Relaxed surfaces of Ti3Si4Al2 (Amm2)

Miller indices refer to the conventional cell with roughly a = 3.6 Å, b = 10.9 Å, c = 13.3 Å. A slab's termination, or an adsorbate's site, needn't be the most stable one. Unless it was free, the lattice is the bulk crystal's, which may come from another functional.

A (001) slab (8 Al, 16 Si and 12 Ti atoms), relaxed in RPBE with the first 18 atoms held:
36
Lattice="3.6408 0 0 0 11.0621 0 0 0 26.6855" pbc="T T F"
Si 0 3.711 6.288
Si 0 7.351 6.288
Si 0 0 6.392
Ti 1.82 1.904 6.533
Ti 1.82 9.158 6.533
Ti 1.82 5.531 6.606
Al 1.82 0 8.632
Al 0 1.891 8.658
Si 1.82 3.694 8.68
Al 0 5.531 8.697
Si 1.82 7.368 8.68
Al 0 9.171 8.658
Ti 0 0 10.793
Ti 0 3.706 10.785
Ti 0 7.356 10.785
Si 1.82 1.826 11.182
Si 1.82 9.236 11.182
Si 1.82 5.531 11.297
Si 0 1.821 12.877
Si 0 9.241 12.877
Si 0 5.531 13.035
Ti 1.82 3.633 13.332
Ti 1.82 7.429 13.332
Ti 1.82 0 13.372
Al 0 0 15.462
Si 1.82 1.827 15.504
Al 0 3.629 15.469
Al 1.82 5.531 15.475
Al 0 7.434 15.469
Si 1.82 9.235 15.504
Ti 0 1.83 17.566
Ti 0 5.531 17.637
Ti 0 9.232 17.566
Si 1.82 0 17.834
Si 1.82 3.695 17.809
Si 1.82 7.368 17.809

A (001) slab with H added as an adsorbate (16 Al, 1 H, 32 Si and 24 Ti atoms), relaxed in RPBE with the first 36 atoms held:
73
Lattice="7.2816 0 0 0 11.0621 0 0 0 26.6855" pbc="T T F"
Si 1.82 0 6.341
Si 5.461 0 6.341
Si 1.82 3.696 6.371
Si 5.461 3.696 6.371
Si 1.82 7.366 6.371
Si 5.461 7.366 6.371
Ti 0 5.531 6.548
Ti 3.641 5.531 6.548
Ti 0 1.832 6.612
Ti 3.641 1.832 6.612
Ti 0 9.23 6.612
Ti 3.641 9.23 6.612
Al 0 0 8.709
Al 3.641 0 8.709
Si 1.82 1.827 8.675
Si 5.461 1.827 8.675
Al 0 3.628 8.713
Al 3.641 3.628 8.713
Al 1.82 5.531 8.712
Al 5.461 5.531 8.712
Al 0 7.434 8.713
Al 3.641 7.434 8.713
Si 1.82 9.235 8.675
Si 5.461 9.235 8.675
Ti 1.82 0 10.793
Ti 5.461 0 10.793
Ti 1.82 3.621 10.849
Ti 5.461 3.621 10.849
Ti 1.82 7.441 10.849
Ti 5.461 7.441 10.849
Si 0 5.531 11.14
Si 3.641 5.531 11.14
Si 0 1.81 11.297
Si 3.641 1.81 11.297
Si 0 9.252 11.297
Si 3.641 9.252 11.297
Si 1.821 5.53 12.88
Si 5.461 5.53 12.88
Si 1.821 1.824 12.987
Si 5.461 1.824 12.987
Si 1.821 9.233 12.986
Si 5.461 9.233 12.986
Ti 0 -0.001 13.38
Ti 0 3.695 13.392
Ti 3.641 3.695 13.396
Ti 0 7.362 13.393
Ti 3.641 7.362 13.388
Ti 3.641 11.061 13.386
Al 0 1.89 15.515
Al 3.641 1.894 15.524
Si 1.825 3.697 15.487
Si 5.457 3.697 15.487
Al 0 5.538 15.47
Al 3.641 5.529 15.475
Si 1.824 7.365 15.495
Si 5.458 7.365 15.495
Al 0 9.163 15.52
Al 3.641 9.165 15.523
Al 1.829 11.057 15.544
Al 5.453 11.057 15.544
Ti 1.83 5.522 17.568
Ti 5.452 5.522 17.568
Ti 1.795 1.895 17.667
Ti 5.486 1.895 17.667
Ti 1.83 9.141 17.65
Ti 5.451 9.141 17.65
Si 0 10.984 17.692
Si 3.641 0.003 17.81
Si 0 3.761 17.835
Si 3.641 3.688 17.903
Si 0 7.339 17.909
Si 3.641 7.338 17.884
H 0 2.242 18.676

A (001) slab with H added as an adsorbate (16 Al, 1 H, 32 Si and 24 Ti atoms), relaxed in RPBE with the first 36 atoms held:
73
Lattice="7.2816 0 0 0 11.0621 0 0 0 26.6855" pbc="T T F"
Si 0 3.711 6.288
Si 3.641 3.711 6.288
Si 0 7.351 6.288
Si 3.641 7.351 6.288
Si 0 0 6.392
Si 3.641 0 6.392
Ti 1.82 1.904 6.533
Ti 5.461 1.904 6.533
Ti 1.82 9.158 6.533
Ti 5.461 9.158 6.533
Ti 1.82 5.531 6.606
Ti 5.461 5.531 6.606
Al 1.82 0 8.632
Al 5.461 0 8.632
Al 0 1.891 8.658
Al 3.641 1.891 8.658
Si 1.82 3.694 8.68
Si 5.461 3.694 8.68
Al 0 5.531 8.697
Al 3.641 5.531 8.697
Si 1.82 7.368 8.68
Si 5.461 7.368 8.68
Al 0 9.171 8.658
Al 3.641 9.171 8.658
Ti 0 0 10.793
Ti 3.641 0 10.793
Ti 0 3.706 10.785
Ti 3.641 3.706 10.785
Ti 0 7.356 10.785
Ti 3.641 7.356 10.785
Si 1.82 1.826 11.182
Si 5.461 1.826 11.182
Si 1.82 9.236 11.182
Si 5.461 9.236 11.182
Si 1.82 5.531 11.297
Si 5.461 5.531 11.297
Si 3.642 1.819 12.871
Si 7.281 1.819 12.871
Si 0 9.239 12.872
Si 3.641 9.239 12.872
Si 0 5.528 13.026
Si 3.641 5.528 13.026
Ti 1.82 3.63 13.334
Ti 5.461 3.631 13.335
Ti 1.82 7.427 13.336
Ti 5.461 7.425 13.339
Ti 1.82 0.003 13.374
Ti 5.461 11.058 13.37
Si 1.82 1.814 15.494
Si 5.461 1.823 15.494
Al 3.645 3.623 15.459
Al 7.277 3.623 15.459
Al 1.82 5.525 15.464
Al 5.461 5.52 15.483
Al 3.649 7.428 15.461
Al 7.273 7.428 15.461
Si 1.82 9.228 15.501
Si 5.461 9.231 15.502
Al 3.645 11.054 15.458
Al 7.277 11.054 15.458
Ti 3.653 1.82 17.56
Ti 7.269 1.82 17.56
Ti 3.655 9.234 17.565
Ti 7.268 9.234 17.565
Si 1.82 3.621 17.731
Ti 0.028 5.528 17.655
Ti 3.613 5.528 17.655
Si 1.82 7.432 17.701
Si 5.461 3.705 17.816
Si 5.461 7.35 17.846
Si 1.82 11.056 17.845
Si 5.461 11.057 17.827
H 1.82 5.093 18.641

A (001) slab with H added as an adsorbate (16 Al, 1 H, 32 Si and 24 Ti atoms), relaxed in RPBE with the first 36 atoms held:
73
Lattice="7.2816 0 0 0 11.0621 0 0 0 26.6855" pbc="T T F"
Si 1.82 0 6.341
Si 5.461 0 6.341
Si 1.82 3.696 6.371
Si 5.461 3.696 6.371
Si 1.82 7.366 6.371
Si 5.461 7.366 6.371
Ti 0 5.531 6.548
Ti 3.641 5.531 6.548
Ti 0 1.832 6.612
Ti 3.641 1.832 6.612
Ti 0 9.23 6.612
Ti 3.641 9.23 6.612
Al 0 0 8.709
Al 3.641 0 8.709
Si 1.82 1.827 8.675
Si 5.461 1.827 8.675
Al 0 3.628 8.713
Al 3.641 3.628 8.713
Al 1.82 5.531 8.712
Al 5.461 5.531 8.712
Al 0 7.434 8.713
Al 3.641 7.434 8.713
Si 1.82 9.235 8.675
Si 5.461 9.235 8.675
Ti 1.82 0 10.793
Ti 5.461 0 10.793
Ti 1.82 3.621 10.849
Ti 5.461 3.621 10.849
Ti 1.82 7.441 10.849
Ti 5.461 7.441 10.849
Si 0 5.531 11.14
Si 3.641 5.531 11.14
Si 0 1.81 11.297
Si 3.641 1.81 11.297
Si 0 9.252 11.297
Si 3.641 9.252 11.297
Si 1.824 5.533 12.883
Si 5.466 5.532 12.881
Si 1.822 1.831 12.988
Si 5.463 1.829 12.991
Si 1.82 9.234 12.991
Si 5.463 9.238 12.992
Ti 0.003 0.001 13.376
Ti 3.636 0.001 13.385
Ti 0.003 3.705 13.39
Ti 3.646 3.7 13.385
Ti 0.004 7.367 13.394
Ti 3.647 7.362 13.394
Al 1.812 0.013 15.545
Al 5.459 0.004 15.538
Al 0.001 1.897 15.516
Al 3.644 1.893 15.519
Si 1.829 3.697 15.488
Si 5.466 3.693 15.497
Al 0.002 5.53 15.478
Al 3.657 5.527 15.474
Si 1.834 7.352 15.493
Si 5.455 7.37 15.501
Al 0 9.165 15.543
Al 3.631 9.17 15.505
Ti 1.839 5.514 17.54
Ti 1.827 1.916 17.644
Ti 5.461 1.917 17.639
Ti 5.475 5.549 17.576
Ti 5.418 9.185 17.631
Si 7.281 0.041 17.739
Ti 1.826 9.161 17.696
Si 3.636 0.017 17.809
Si 0.003 3.721 17.884
Si 3.656 3.721 17.887
Si 0.041 7.371 17.943
Si 3.646 7.352 17.908
H 0.725 8.412 19.068

A (001) slab with H added as an adsorbate (16 Al, 1 H, 32 Si and 24 Ti atoms), relaxed in RPBE with the first 36 atoms held:
73
Lattice="7.2816 0 0 0 11.0621 0 0 0 26.6855" pbc="T T F"
Si 1.82 0 6.341
Si 5.461 0 6.341
Si 1.82 3.696 6.371
Si 5.461 3.696 6.371
Si 1.82 7.366 6.371
Si 5.461 7.366 6.371
Ti 0 5.531 6.548
Ti 3.641 5.531 6.548
Ti 0 1.832 6.612
Ti 3.641 1.832 6.612
Ti 0 9.23 6.612
Ti 3.641 9.23 6.612
Al 0 0 8.709
Al 3.641 0 8.709
Si 1.82 1.827 8.675
Si 5.461 1.827 8.675
Al 0 3.628 8.713
Al 3.641 3.628 8.713
Al 1.82 5.531 8.712
Al 5.461 5.531 8.712
Al 0 7.434 8.713
Al 3.641 7.434 8.713
Si 1.82 9.235 8.675
Si 5.461 9.235 8.675
Ti 1.82 0 10.793
Ti 5.461 0 10.793
Ti 1.82 3.621 10.849
Ti 5.461 3.621 10.849
Ti 1.82 7.441 10.849
Ti 5.461 7.441 10.849
Si 0 5.531 11.14
Si 3.641 5.531 11.14
Si 0 1.81 11.297
Si 3.641 1.81 11.297
Si 0 9.252 11.297
Si 3.641 9.252 11.297
Si 1.822 5.532 12.886
Si 5.459 5.532 12.886
Si 1.819 1.829 12.997
Si 5.462 1.829 12.997
Si 1.822 9.235 13
Si 5.46 9.235 13
Ti 3.641 0.005 13.368
Ti 0 3.707 13.387
Ti 3.641 3.697 13.379
Ti 0 7.361 13.375
Ti 3.641 7.362 13.404
Ti 0 11.06 13.372
Al 1.822 0 15.543
Al 5.459 0 15.543
Al 0 1.891 15.507
Al 3.641 1.893 15.518
Si 1.82 3.698 15.497
Si 5.462 3.698 15.497
Al 0 5.54 15.489
Al 3.641 5.527 15.479
Si 1.819 7.369 15.521
Si 5.462 7.369 15.521
Al 0 9.167 15.522
Al 3.641 9.18 15.519
Ti 1.825 1.904 17.636
Ti 5.456 1.904 17.636
Ti 1.809 5.543 17.579
Ti 5.473 5.543 17.579
Ti 1.804 9.148 17.65
Ti 5.478 9.148 17.65
Si 0 11.054 17.731
Si 0 3.718 17.842
Si 3.641 7.352 17.809
Si 3.641 11.047 17.826
Si 3.641 3.722 17.902
Si 0 7.341 18.518
H 0 7.317 20.055
